Relaxed structures from a DFT study of the etch step (*O)2Si(OH)2 + H2O(g) → (*O)Si(OH)3 + *OH (H2O breaking the Si-O back bond, with a neighbouring group of the surface as the proton's relay) on amorphous SiO2 with 4.1 OH per nm²

They can include metastable forms and reference structures, such as a clean host or a free molecule. Learned potentials proposed many of the starting structures, and made any amorphous part.

A slab (H14O61Si29), relaxed in r2SCAN+rVV10 with the first 34 atoms held:
104
Lattice="12.0481 0 0 -0.1842 12.0409 0 0 0 25" pbc="T T F"
H 6.495 8.504 6
H 1.397 2.37 6.221
H 5.891 4.253 6.189
H 11.44 11.547 6.235
O 0.269 11.591 6.618
O 0.771 2.226 6.933
O 8.161 3.645 7.092
H 10.633 4.226 7.212
Si 6.606 3.958 7.436
Si 6.571 8.685 7.449
Si 0.771 0.764 7.654
O 7.192 10.182 7.744
H 2.94 4.14 7.884
Si 9.444 3.98 8.027
O 5.941 2.668 8.148
O 7.549 7.546 8.092
O 5.076 8.57 8.086
O 2.237 0.405 8.21
O 6.488 5.182 8.481
O 9.145 0.083 8.704
O 11.695 0.874 8.784
O 9.067 5.368 8.81
O 3.884 10.753 8.875
O 9.703 2.679 8.951
Si 7.654 6.183 8.968
Si 7.948 10.878 9.001
Si 3.326 0.06 9.347
Si 10.2 1.178 9.301
Si 4.285 9.267 9.312
O 8.806 9.659 9.647
O 2.968 8.441 9.835
O 6.863 11.426 10.101
O 5.329 9.28 10.562
O 2.308 11.819 10.685
Si 3.011 4.295 9.331
O 3.009 5.892 9.461
O 4.472 1.165 9.661
Si 5.364 2.517 9.667
O 4.381 3.747 9.987
O 1.804 3.595 10.159
O 7.321 6.416 10.537
Si 2.85 7.021 10.573
O 6.532 2.636 10.802
O 10.348 1.089 10.901
Si 9.199 9.474 11.215
O 1.409 6.782 11.284
O 10.689 9.986 11.496
O 11.732 3.263 11.562
O 4.134 7.03 11.578
Si 1.299 3.305 11.674
O 8.999 7.96 11.714
Si 7.109 11.492 11.705
O 9.051 3.178 11.779
Si 10.455 2.347 11.925
Si 4.961 8.403 11.911
O 7.958 0.869 12.028
Si 7.613 2.442 11.997
Si 7.654 7.085 11.965
Si 2.014 0.279 12.142
O 8.185 10.367 12.103
O 1.957 1.913 12.221
O 0.338 11.778 12.362
O 6.408 8.002 12.488
O 1.691 4.566 12.653
O 5.87 11.331 12.734
Si 1.182 6.116 12.751
Si 11.443 10.561 12.804
O 3.972 9.259 12.853
O 7.934 6.056 13.175
O 0.257 9.301 13.339
O 2.766 11.621 13.27
O 10.72 1.802 13.411
O 11.717 6.132 13.357
O 7.129 2.768 13.511
O 1.971 7.16 13.726
O 10.396 11.2 13.883
Si 3.371 10.277 13.96
Si 1.182 8.449 14.367
Si 5.95 11.29 14.385
Si 10.319 0.662 14.492
H 8.024 10.457 14.564
Si 8.232 6.487 14.728
O 9.701 7.203 14.746
O 8.741 0.908 14.779
Si 7.403 1.838 14.836
Si 11.19 6.615 14.837
O 2.291 9.492 14.888
O 7.13 10.282 14.879
O 4.572 10.686 14.942
O 6.22 0.749 14.956
H 7.035 8.376 15.13
O 7.108 7.436 15.359
O 0.15 7.762 15.419
O 8.329 5.142 15.645
O 11.183 0.796 15.834
H 11.75 4.675 15.94
O 11.071 5.347 15.854
H 7.56 3.734 15.972
H 9.234 4.963 15.959
O 7.434 2.771 16.15
H 10.838 1.444 16.484
H 8.996 2.62 17.081
O 9.935 2.69 17.349
H 9.934 2.659 18.309

A slab (H14O61Si29), relaxed in r2SCAN+rVV10 with the first 34 atoms held:
104
Lattice="12.0481 0 0 -0.1842 12.0409 0 0 0 25" pbc="T T F"
H 6.495 8.504 6
H 1.397 2.37 6.221
H 5.891 4.253 6.189
H 11.44 11.547 6.235
O 0.269 11.591 6.618
O 0.771 2.226 6.933
O 8.161 3.645 7.092
H 10.633 4.226 7.212
Si 6.606 3.958 7.436
Si 6.571 8.685 7.449
Si 0.771 0.764 7.654
O 7.192 10.182 7.744
H 2.94 4.14 7.884
Si 9.444 3.98 8.027
O 5.941 2.668 8.148
O 7.549 7.546 8.092
O 5.076 8.57 8.086
O 2.237 0.405 8.21
O 6.488 5.182 8.481
O 9.145 0.083 8.704
O 11.695 0.874 8.784
O 9.067 5.368 8.81
O 3.884 10.753 8.875
O 9.703 2.679 8.951
Si 7.654 6.183 8.968
Si 7.948 10.878 9.001
Si 3.326 0.06 9.347
Si 10.2 1.178 9.301
Si 4.285 9.267 9.312
O 8.806 9.659 9.647
O 2.968 8.441 9.835
O 6.863 11.426 10.101
O 5.329 9.28 10.562
O 2.308 11.819 10.685
Si 3.011 4.295 9.332
O 3.005 5.89 9.464
O 4.472 1.164 9.663
Si 5.364 2.517 9.669
O 4.383 3.748 9.987
O 1.807 3.584 10.157
O 7.312 6.425 10.531
Si 2.849 7.021 10.577
O 6.528 2.626 10.813
O 10.341 1.087 10.902
Si 9.196 9.468 11.214
O 1.412 6.789 11.291
O 10.685 9.988 11.493
O 11.73 3.261 11.558
O 4.139 7.029 11.574
Si 1.299 3.31 11.674
O 8.995 7.958 11.711
Si 7.105 11.487 11.704
O 9.045 3.171 11.792
Si 10.454 2.35 11.919
Si 4.962 8.401 11.911
Si 7.605 2.437 12.013
Si 7.65 7.079 11.964
Si 2.012 0.281 12.139
O 7.951 0.861 12.053
O 8.19 10.37 12.107
O 1.951 1.913 12.225
O 0.334 11.783 12.363
O 6.409 8.004 12.492
O 1.691 4.569 12.644
O 5.86 11.311 12.722
Si 1.175 6.118 12.759
Si 11.453 10.549 12.794
O 3.966 9.257 12.85
O 7.928 6.03 13.148
O 11.713 6.163 13.346
O 0.273 9.302 13.327
O 2.753 11.619 13.275
O 10.728 1.79 13.403
O 7.13 2.76 13.532
O 1.981 7.159 13.729
O 10.418 11.189 13.899
Si 3.362 10.269 13.959
Si 1.178 8.434 14.369
H 7.982 10.335 14.435
Si 5.945 11.268 14.373
Si 10.308 0.656 14.465
Si 8.256 6.418 14.712
O 9.693 7.191 14.712
O 8.764 0.922 14.825
O 6.23 0.729 14.935
Si 7.404 1.827 14.854
Si 11.187 6.594 14.855
O 2.277 9.496 14.891
O 7.12 10.254 14.86
O 4.56 10.687 14.94
H 7.015 8.263 15.168
O 7.108 7.324 15.378
O 0.137 7.772 15.415
O 8.512 5.082 15.575
H 7.875 4.352 15.719
O 11.112 0.874 15.868
H 10.335 4.938 15.938
O 11.224 5.328 15.857
H 11.996 0.518 15.975
O 7.405 2.794 16.141
H 8.151 2.657 16.785
H 10.225 1.953 17.137
O 9.566 2.475 17.626
H 10.021 3.267 17.926

A slab (H14O61Si29), relaxed in r2SCAN+rVV10 with the first 34 atoms held:
104
Lattice="12.0481 0 0 -0.1842 12.0409 0 0 0 25" pbc="T T F"
H 6.495 8.504 6
H 1.397 2.37 6.221
H 5.891 4.253 6.189
H 11.44 11.547 6.235
O 0.269 11.591 6.618
O 0.771 2.226 6.933
O 8.161 3.645 7.092
H 10.633 4.226 7.212
Si 6.606 3.958 7.436
Si 6.571 8.685 7.449
Si 0.771 0.764 7.654
O 7.192 10.182 7.744
H 2.94 4.14 7.884
Si 9.444 3.98 8.027
O 5.941 2.668 8.148
O 7.549 7.546 8.092
O 5.076 8.57 8.086
O 2.237 0.405 8.21
O 6.488 5.182 8.481
O 9.145 0.083 8.704
O 11.695 0.874 8.784
O 9.067 5.368 8.81
O 3.884 10.753 8.875
O 9.703 2.679 8.951
Si 7.654 6.183 8.968
Si 7.948 10.878 9.001
Si 3.326 0.06 9.347
Si 10.2 1.178 9.301
Si 4.285 9.267 9.312
O 8.806 9.659 9.647
O 2.968 8.441 9.835
O 6.863 11.426 10.101
O 5.329 9.28 10.562
O 2.308 11.819 10.685
Si 2.999 4.288 9.333
O 2.979 5.884 9.467
O 4.475 1.166 9.665
Si 5.366 2.521 9.679
O 4.378 3.752 9.985
O 1.798 3.569 10.158
O 7.311 6.451 10.521
Si 2.847 7.02 10.577
O 10.315 1.069 10.902
O 6.502 2.648 10.865
Si 9.23 9.49 11.203
O 1.412 6.792 11.305
O 10.727 9.986 11.456
O 11.727 3.217 11.575
O 4.149 7.016 11.559
Si 1.295 3.281 11.676
O 9.019 7.981 11.707
Si 7.102 11.462 11.708
O 9.038 3.155 11.799
Si 10.441 2.313 11.94
Si 7.661 7.126 11.937
Si 4.956 8.398 11.906
O 7.888 0.855 12.086
Si 7.6 2.432 12.051
O 8.231 10.391 12.095
Si 2.027 0.268 12.151
O 1.971 1.901 12.231
O 0.352 11.769 12.37
O 6.412 8.021 12.485
O 1.681 4.55 12.641
O 5.867 11.214 12.722
Si 1.165 6.095 12.755
O 3.931 9.223 12.838
Si 11.474 10.528 12.784
O 7.964 6.066 13.099
O 11.694 6.114 13.349
O 0.284 9.256 13.289
O 2.778 11.599 13.274
O 10.68 1.751 13.419
O 7.231 2.752 13.627
O 1.955 7.109 13.763
O 10.427 11.128 13.877
Si 3.353 10.238 13.961
Si 1.16 8.416 14.366
Si 5.953 11.192 14.373
Si 10.361 0.585 14.503
H 7.72 4.283 14.577
Si 8.172 6.357 14.697
H 8.045 10.478 14.684
O 8.773 0.763 14.815
O 6.23 0.666 14.897
Si 7.456 1.704 14.909
Si 11.242 6.489 14.891
O 9.693 6.871 14.926
O 2.265 9.464 14.888
O 7.142 10.209 14.891
O 4.573 10.604 14.936
H 7.154 8.336 15.206
O 7.946 4.872 15.32
O 7.135 7.378 15.356
O 0.099 7.756 15.405
O 11.272 0.72 15.805
O 11.461 5.212 15.88
H 0.293 5.064 16.236
O 7.475 2.518 16.297
H 7.448 3.49 16.271
H 11.048 1.502 16.367
H 10.469 3.708 16.644
H 9.347 2.721 17.038
O 10.304 2.857 17.077

A slab (H14O61Si29), relaxed in r2SCAN+rVV10 with the first 34 atoms held:
104
Lattice="12.0481 0 0 -0.1842 12.0409 0 0 0 25" pbc="T T F"
H 6.495 8.504 6
H 1.397 2.37 6.221
H 5.891 4.253 6.189
H 11.44 11.547 6.235
O 0.269 11.591 6.618
O 0.771 2.226 6.933
O 8.161 3.645 7.092
H 10.633 4.226 7.212
Si 6.606 3.958 7.436
Si 6.571 8.685 7.449
Si 0.771 0.764 7.654
O 7.192 10.182 7.744
H 2.94 4.14 7.884
Si 9.444 3.98 8.027
O 5.941 2.668 8.148
O 7.549 7.546 8.092
O 5.076 8.57 8.086
O 2.237 0.405 8.21
O 6.488 5.182 8.481
O 9.145 0.083 8.704
O 11.695 0.874 8.784
O 9.067 5.368 8.81
O 3.884 10.753 8.875
O 9.703 2.679 8.951
Si 7.654 6.183 8.968
Si 7.948 10.878 9.001
Si 3.326 0.06 9.347
Si 10.2 1.178 9.301
Si 4.285 9.267 9.312
O 8.806 9.659 9.647
O 2.968 8.441 9.835
O 6.863 11.426 10.101
O 5.329 9.28 10.562
O 2.308 11.819 10.685
Si 3.018 4.3 9.329
O 3.031 5.896 9.458
O 4.47 1.162 9.657
Si 5.361 2.512 9.661
O 4.383 3.743 9.99
O 1.805 3.612 10.155
O 7.308 6.456 10.517
Si 2.859 7.022 10.57
O 6.539 2.615 10.778
O 10.351 1.102 10.902
Si 9.171 9.474 11.225
O 1.41 6.791 11.265
O 11.726 3.294 11.538
O 10.645 10.024 11.514
O 4.131 7.036 11.588
Si 1.293 3.322 11.667
O 8.997 7.963 11.748
Si 7.088 11.508 11.705
O 9.039 3.183 11.754
Si 10.452 2.376 11.909
Si 4.979 8.397 11.923
O 7.967 0.869 12.045
Si 7.607 2.443 11.984
Si 7.667 7.054 11.967
Si 1.994 0.29 12.133
O 8.13 10.347 12.111
O 1.947 1.926 12.209
O 0.308 11.816 12.352
O 6.41 7.937 12.525
O 1.684 4.584 12.649
Si 1.167 6.134 12.73
O 5.834 11.375 12.716
Si 11.396 10.619 12.814
O 4.007 9.262 12.877
O 7.995 5.884 13.018
O 11.699 6.166 13.318
O 2.735 11.614 13.256
O 10.742 1.848 13.397
O 0.215 9.366 13.358
O 7.067 2.803 13.466
O 1.932 7.191 13.716
O 10.334 11.266 13.881
Si 3.369 10.29 13.959
H 7.886 10.291 14.256
Si 1.143 8.486 14.354
Si 5.922 11.365 14.373
Si 10.28 0.745 14.476
Si 8.536 5.68 14.531
O 9.206 4.197 14.681
O 8.734 1.064 14.816
Si 7.356 1.933 14.834
O 6.182 0.83 14.925
Si 11.264 6.534 14.866
O 9.678 6.794 14.862
O 2.279 9.5 14.876
O 7.144 10.42 14.859
O 4.546 10.758 14.942
H 10.076 4.173 15.111
O 0.092 7.803 15.397
O 7.341 5.902 15.604
H 6.69 5.202 15.709
O 11.224 0.985 15.767
O 11.499 5.232 15.824
O 7.2 2.874 16.141
H 0.324 5.021 16.16
H 7.981 3.402 16.331
H 7.482 9.19 16.388
H 11.159 0.391 16.517
H 7.538 7.708 16.72
O 7.788 8.572 17.062

A slab (H14O61Si29), relaxed in r2SCAN+rVV10 with the first 34 atoms held:
104
Lattice="12.0481 0 0 -0.1842 12.0409 0 0 0 25" pbc="T T F"
H 6.495 8.504 6
H 1.397 2.37 6.221
H 5.891 4.253 6.189
H 11.44 11.547 6.235
O 0.269 11.591 6.618
O 0.771 2.226 6.933
O 8.161 3.645 7.092
H 10.633 4.226 7.212
Si 6.606 3.958 7.436
Si 6.571 8.685 7.449
Si 0.771 0.764 7.654
O 7.192 10.182 7.744
H 2.94 4.14 7.884
Si 9.444 3.98 8.027
O 5.941 2.668 8.148
O 7.549 7.546 8.092
O 5.076 8.57 8.086
O 2.237 0.405 8.21
O 6.488 5.182 8.481
O 9.145 0.083 8.704
O 11.695 0.874 8.784
O 9.067 5.368 8.81
O 3.884 10.753 8.875
O 9.703 2.679 8.951
Si 7.654 6.183 8.968
Si 7.948 10.878 9.001
Si 3.326 0.06 9.347
Si 10.2 1.178 9.301
Si 4.285 9.267 9.312
O 8.806 9.659 9.647
O 2.968 8.441 9.835
O 6.863 11.426 10.101
O 5.329 9.28 10.562
O 2.308 11.819 10.685
Si 3.013 4.304 9.334
O 3.005 5.897 9.482
O 4.471 1.165 9.66
Si 5.36 2.517 9.664
O 4.385 3.752 9.986
O 1.809 3.6 10.161
O 7.266 6.502 10.483
Si 2.833 7.031 10.591
O 6.534 2.626 10.796
O 10.347 1.112 10.902
Si 9.176 9.466 11.225
O 1.385 6.799 11.292
O 11.72 3.302 11.529
O 10.659 9.987 11.523
O 4.113 7.049 11.601
Si 1.289 3.328 11.674
O 8.983 7.949 11.739
Si 7.106 11.513 11.707
O 9.044 3.223 11.774
Si 10.459 2.38 11.908
Si 7.644 7.057 11.94
Si 4.977 8.397 11.929
O 8.002 0.878 12.011
Si 7.613 2.439 11.99
Si 1.995 0.288 12.136
O 8.141 10.348 12.105
O 1.93 1.924 12.215
O 0.313 11.796 12.347
O 6.402 7.914 12.547
H 8.56 5.134 12.629
O 1.654 4.591 12.653
O 5.873 11.428 12.75
Si 1.136 6.141 12.767
Si 11.42 10.586 12.819
O 7.911 5.792 12.918
O 4.041 9.288 12.889
O 2.746 11.622 13.258
O 10.721 1.856 13.398
O 11.669 6.18 13.378
O 0.242 9.349 13.379
O 7.15 2.801 13.494
O 1.943 7.189 13.723
O 10.355 11.246 13.873
Si 3.387 10.305 13.971
Si 1.17 8.474 14.391
Si 5.95 11.398 14.407
Si 10.321 0.715 14.475
H 8.011 10.529 14.489
H 7.521 5.593 14.596
O 8.768 0.993 14.813
Si 7.438 1.946 14.878
Si 11.223 6.568 14.922
O 2.313 9.501 14.886
O 7.141 10.39 14.883
O 6.25 0.85 14.992
O 9.693 7.088 14.975
O 4.566 10.79 14.95
O 0.146 7.793 15.445
O 7.581 5.617 15.571
O 11.282 0.793 15.767
O 11.416 5.228 15.812
H 7.458 8.86 15.906
H 7.483 3.905 16.006
O 7.506 2.934 16.124
Si 8.536 6.825 16.112
H 11.353 1.624 16.241
O 7.775 8.177 16.516
H 10.953 5.254 16.66
O 9.255 6.242 17.462
H 9.237 6.814 18.232

A slab (H14O61Si29), relaxed in r2SCAN+rVV10 with the first 34 atoms held:
104
Lattice="12.0481 0 0 -0.1842 12.0409 0 0 0 25" pbc="T T F"
H 6.495 8.504 6
H 1.397 2.37 6.221
H 5.891 4.253 6.189
H 11.44 11.547 6.235
O 0.269 11.591 6.618
O 0.771 2.226 6.933
O 8.161 3.645 7.092
H 10.633 4.226 7.212
Si 6.606 3.958 7.436
Si 6.571 8.685 7.449
Si 0.771 0.764 7.654
O 7.192 10.182 7.744
H 2.94 4.14 7.884
Si 9.444 3.98 8.027
O 5.941 2.668 8.148
O 7.549 7.546 8.092
O 5.076 8.57 8.086
O 2.237 0.405 8.21
O 6.488 5.182 8.481
O 9.145 0.083 8.704
O 11.695 0.874 8.784
O 9.067 5.368 8.81
O 3.884 10.753 8.875
O 9.703 2.679 8.951
Si 7.654 6.183 8.968
Si 7.948 10.878 9.001
Si 3.326 0.06 9.347
Si 10.2 1.178 9.301
Si 4.285 9.267 9.312
O 8.806 9.659 9.647
O 2.968 8.441 9.835
O 6.863 11.426 10.101
O 5.329 9.28 10.562
O 2.308 11.819 10.685
Si 3.01 4.3 9.333
O 3.006 5.896 9.463
O 4.471 1.166 9.66
Si 5.364 2.517 9.671
O 4.381 3.749 9.988
O 1.805 3.61 10.172
O 7.278 6.436 10.517
Si 2.844 7.023 10.578
O 6.515 2.629 10.829
O 10.337 1.086 10.902
Si 9.196 9.447 11.216
O 1.403 6.793 11.289
O 11.706 3.276 11.531
O 10.691 9.935 11.519
O 4.132 7.031 11.578
Si 1.271 3.321 11.676
O 8.973 7.929 11.691
Si 7.112 11.482 11.702
O 9.034 3.171 11.792
Si 10.444 2.352 11.915
Si 4.951 8.407 11.91
O 7.95 0.859 12.047
Si 7.6 2.431 12.024
Si 7.628 7.069 11.955
Si 2 0.283 12.139
O 8.19 10.357 12.1
O 1.921 1.919 12.218
O 0.331 11.758 12.353
O 6.394 8.003 12.511
O 1.624 4.582 12.67
O 5.864 11.306 12.713
Si 1.154 6.149 12.765
O 3.955 9.271 12.837
Si 11.448 10.534 12.815
O 7.824 5.958 13.101
O 2.763 11.64 13.271
O 10.743 1.811 13.399
O 11.689 6.247 13.367
O 0.296 9.305 13.363
O 7.13 2.761 13.548
O 2 7.167 13.721
O 10.397 11.191 13.885
Si 3.382 10.297 13.952
H 5.47 4.64 14.186
Si 1.238 8.456 14.386
H 8.009 10.334 14.413
Si 5.97 11.265 14.363
Si 10.329 0.67 14.46
O 9.827 7.796 14.513
O 5.663 5.469 14.632
Si 7.194 5.974 14.62
O 8.765 0.898 14.775
Si 11.1 6.871 14.775
O 7.143 10.242 14.829
O 6.24 0.715 14.934
Si 7.415 1.816 14.888
O 2.327 9.513 14.905
O 4.591 10.676 14.931
H 8.972 7.742 14.991
H 6.896 8.261 14.961
O 7.312 7.453 15.297
O 0.232 7.78 15.462
O 8.115 5.038 15.568
H 9.068 5.223 15.688
O 11.268 0.936 15.75
O 10.69 5.651 15.785
H 11.342 4.989 16.024
O 7.361 2.668 16.229
H 7.626 3.611 16.151
H 11.222 0.336 16.496

A slab (H14O61Si29), relaxed in r2SCAN+rVV10 with the first 34 atoms held:
104
Lattice="12.0481 0 0 -0.1842 12.0409 0 0 0 25" pbc="T T F"
H 6.495 8.504 6
H 1.397 2.37 6.221
H 5.891 4.253 6.189
H 11.44 11.547 6.235
O 0.269 11.591 6.618
O 0.771 2.226 6.933
O 8.161 3.645 7.092
H 10.633 4.226 7.212
Si 6.606 3.958 7.436
Si 6.571 8.685 7.449
Si 0.771 0.764 7.654
O 7.192 10.182 7.744
H 2.94 4.14 7.884
Si 9.444 3.98 8.027
O 5.941 2.668 8.148
O 7.549 7.546 8.092
O 5.076 8.57 8.086
O 2.237 0.405 8.21
O 6.488 5.182 8.481
O 9.145 0.083 8.704
O 11.695 0.874 8.784
O 9.067 5.368 8.81
O 3.884 10.753 8.875
O 9.703 2.679 8.951
Si 7.654 6.183 8.968
Si 7.948 10.878 9.001
Si 3.326 0.06 9.347
Si 10.2 1.178 9.301
Si 4.285 9.267 9.312
O 8.806 9.659 9.647
O 2.968 8.441 9.835
O 6.863 11.426 10.101
O 5.329 9.28 10.562
O 2.308 11.819 10.685
Si 3.01 4.301 9.333
O 3.005 5.896 9.464
O 4.471 1.166 9.66
Si 5.364 2.517 9.671
O 4.381 3.749 9.988
O 1.805 3.612 10.173
O 7.277 6.436 10.517
Si 2.843 7.024 10.579
O 6.514 2.627 10.83
O 10.337 1.085 10.902
Si 9.196 9.446 11.215
O 1.403 6.794 11.292
O 11.705 3.276 11.53
O 10.692 9.933 11.513
O 4.132 7.031 11.579
Si 1.27 3.322 11.677
O 8.973 7.928 11.691
Si 7.112 11.481 11.702
O 9.033 3.17 11.792
Si 10.444 2.351 11.916
Si 4.951 8.407 11.911
O 7.951 0.858 12.049
Si 7.6 2.429 12.026
Si 7.628 7.068 11.955
Si 1.999 0.285 12.138
O 8.191 10.356 12.1
O 1.92 1.92 12.218
O 0.331 11.759 12.349
O 6.394 8.002 12.511
O 1.621 4.584 12.672
O 5.864 11.305 12.712
Si 1.153 6.151 12.768
O 3.955 9.272 12.837
Si 11.45 10.533 12.808
O 7.826 5.957 13.101
O 2.762 11.642 13.272
O 10.744 1.81 13.399
O 11.689 6.252 13.371
O 0.3 9.306 13.357
O 7.132 2.758 13.551
O 1.999 7.167 13.726
O 10.395 11.186 13.878
Si 3.383 10.3 13.952
H 5.49 4.61 14.201
Si 1.238 8.46 14.385
H 8.007 10.321 14.401
Si 5.973 11.263 14.363
Si 10.336 0.664 14.458
O 9.824 7.797 14.515
O 5.669 5.451 14.629
Si 7.197 5.968 14.62
O 8.775 0.902 14.781
Si 11.1 6.877 14.778
O 7.144 10.234 14.824
O 6.249 0.71 14.936
Si 7.422 1.814 14.892
O 2.327 9.517 14.906
O 4.592 10.678 14.93
H 8.971 7.742 14.994
H 6.892 8.254 14.958
O 7.305 7.447 15.297
O 0.23 7.792 15.463
O 8.12 5.035 15.568
O 11.286 0.914 15.743
H 9.072 5.225 15.691
O 10.693 5.661 15.794
H 11.347 5.003 16.04
O 7.361 2.667 16.231
H 7.63 3.609 16.154
H 11.329 0.245 16.429

A slab (H14O61Si29), relaxed in r2SCAN+rVV10 with the first 34 atoms held:
104
Lattice="12.0481 0 0 -0.1842 12.0409 0 0 0 25" pbc="T T F"
H 6.495 8.504 6
H 1.397 2.37 6.221
H 5.891 4.253 6.189
H 11.44 11.547 6.235
O 0.269 11.591 6.618
O 0.771 2.226 6.933
O 8.161 3.645 7.092
H 10.633 4.226 7.212
Si 6.606 3.958 7.436
Si 6.571 8.685 7.449
Si 0.771 0.764 7.654
O 7.192 10.182 7.744
H 2.94 4.14 7.884
Si 9.444 3.98 8.027
O 5.941 2.668 8.148
O 7.549 7.546 8.092
O 5.076 8.57 8.086
O 2.237 0.405 8.21
O 6.488 5.182 8.481
O 9.145 0.083 8.704
O 11.695 0.874 8.784
O 9.067 5.368 8.81
O 3.884 10.753 8.875
O 9.703 2.679 8.951
Si 7.654 6.183 8.968
Si 7.948 10.878 9.001
Si 3.326 0.06 9.347
Si 10.2 1.178 9.301
Si 4.285 9.267 9.312
O 8.806 9.659 9.647
O 2.968 8.441 9.835
O 6.863 11.426 10.101
O 5.329 9.28 10.562
O 2.308 11.819 10.685
Si 3.012 4.299 9.334
O 3.001 5.895 9.468
O 4.47 1.166 9.661
Si 5.367 2.517 9.673
O 4.384 3.75 9.985
O 1.808 3.609 10.176
O 7.276 6.43 10.52
Si 2.845 7.024 10.581
O 6.518 2.625 10.831
O 10.347 1.084 10.9
Si 9.193 9.443 11.217
O 1.407 6.798 11.301
O 11.71 3.276 11.537
O 10.693 9.917 11.517
O 4.13 7.037 11.582
Si 1.274 3.319 11.679
O 8.966 7.925 11.691
Si 7.118 11.488 11.701
O 9.042 3.176 11.773
Si 10.445 2.351 11.911
Si 4.947 8.412 11.91
O 7.968 0.861 12.032
Si 7.61 2.433 12.023
Si 7.616 7.073 11.955
Si 1.996 0.282 12.137
O 8.19 10.357 12.1
O 1.917 1.915 12.222
O 0.329 11.75 12.342
O 6.392 8.019 12.509
O 1.624 4.58 12.676
O 5.869 11.33 12.717
Si 1.16 6.145 12.772
O 3.957 9.278 12.842
Si 11.456 10.519 12.806
O 7.79 5.983 13.129
O 2.752 11.639 13.276
O 10.731 1.806 13.397
O 11.694 6.246 13.373
O 0.319 9.298 13.352
O 7.184 2.748 13.555
O 2.009 7.153 13.74
O 10.41 11.172 13.881
Si 3.381 10.303 13.955
Si 1.245 8.452 14.389
Si 5.967 11.29 14.366
Si 10.339 0.651 14.452
O 5.613 5.591 14.528
O 9.851 7.856 14.488
H 8.017 10.389 14.454
Si 7.149 6.074 14.632
O 8.773 0.846 14.779
Si 11.09 6.891 14.764
O 7.137 10.256 14.829
Si 7.451 1.811 14.888
H 8.984 7.802 14.946
O 2.335 9.507 14.914
O 4.589 10.695 14.931
O 6.252 0.731 14.955
H 6.975 8.389 14.963
H 5.058 5.618 15.308
O 7.355 7.557 15.292
O 0.232 7.782 15.464
O 7.997 5.125 15.638
O 11.291 0.917 15.735
H 8.95 5.309 15.762
O 10.625 5.683 15.768
H 11.213 4.936 15.908
H 7.631 3.633 16.119
O 7.468 2.67 16.228
H 11.258 0.301 16.468

A slab (H14O61Si29), relaxed in r2SCAN+rVV10 with the first 34 atoms held:
104
Lattice="12.0481 0 0 -0.1842 12.0409 0 0 0 25" pbc="T T F"
H 6.495 8.504 6
H 1.397 2.37 6.221
H 5.891 4.253 6.189
H 11.44 11.547 6.236
O 0.269 11.59 6.618
O 0.771 2.226 6.933
O 8.161 3.645 7.092
H 10.634 4.226 7.212
Si 6.606 3.958 7.436
Si 6.571 8.685 7.449
Si 0.771 0.764 7.654
O 7.192 10.182 7.744
H 2.94 4.14 7.884
Si 9.444 3.98 8.027
O 5.941 2.668 8.148
O 7.549 7.546 8.092
O 5.076 8.57 8.086
O 2.237 0.405 8.21
O 6.488 5.182 8.481
O 9.145 0.083 8.704
O 11.695 0.874 8.784
O 9.067 5.368 8.81
O 3.884 10.753 8.875
O 9.703 2.679 8.951
Si 7.654 6.183 8.968
Si 7.948 10.878 9
Si 3.326 0.06 9.346
Si 10.2 1.178 9.301
Si 4.285 9.267 9.312
O 8.806 9.659 9.647
O 2.968 8.441 9.835
O 6.863 11.426 10.101
O 5.329 9.28 10.562
O 2.308 11.819 10.685
Si 3.016 4.302 9.333
O 3.011 5.896 9.476
O 4.471 1.165 9.66
Si 5.363 2.516 9.665
O 4.387 3.75 9.988
O 1.811 3.602 10.162
O 7.27 6.502 10.484
Si 2.836 7.028 10.586
O 6.539 2.626 10.793
O 10.354 1.113 10.902
Si 9.173 9.464 11.226
O 1.383 6.793 11.279
O 11.722 3.306 11.533
O 10.655 9.986 11.527
O 4.112 7.046 11.599
Si 1.291 3.326 11.673
O 8.983 7.948 11.742
Si 7.104 11.513 11.708
O 9.049 3.218 11.784
Si 10.464 2.378 11.912
Si 7.642 7.056 11.943
Si 4.976 8.397 11.928
O 8.006 0.876 12.005
Si 7.615 2.436 11.991
Si 1.994 0.284 12.136
O 8.137 10.346 12.104
O 1.926 1.92 12.215
O 0.316 11.784 12.353
O 6.399 7.915 12.545
O 1.662 4.589 12.656
H 8.569 5.152 12.672
O 5.87 11.431 12.749
Si 1.14 6.14 12.754
Si 11.411 10.583 12.826
O 7.9 5.801 12.931
O 4.035 9.287 12.884
O 2.747 11.623 13.258
O 10.739 1.853 13.401
O 11.683 6.169 13.387
O 0.217 9.34 13.401
O 7.143 2.794 13.491
O 1.95 7.19 13.707
O 10.35 11.252 13.879
Si 3.387 10.304 13.969
Si 1.171 8.467 14.388
Si 5.948 11.395 14.409
Si 10.313 0.73 14.478
H 8.007 10.524 14.505
H 7.469 5.605 14.628
O 8.754 0.979 14.802
Si 7.429 1.943 14.879
O 2.306 9.501 14.88
O 7.132 10.384 14.883
O 4.563 10.785 14.949
O 6.24 0.848 14.994
Si 11.269 6.517 14.956
O 9.725 6.919 15.05
O 0.177 7.761 15.457
O 7.522 5.597 15.601
O 11.274 0.964 15.753
O 11.463 5.208 15.899
H 7.464 8.742 15.893
H 7.457 3.907 15.999
H 0.281 4.817 16.028
O 7.502 2.933 16.12
Si 8.548 6.732 16.198
O 7.857 8.139 16.535
H 11.133 0.458 16.555
H 9.761 5.461 17.548
O 9.163 6.212 17.597
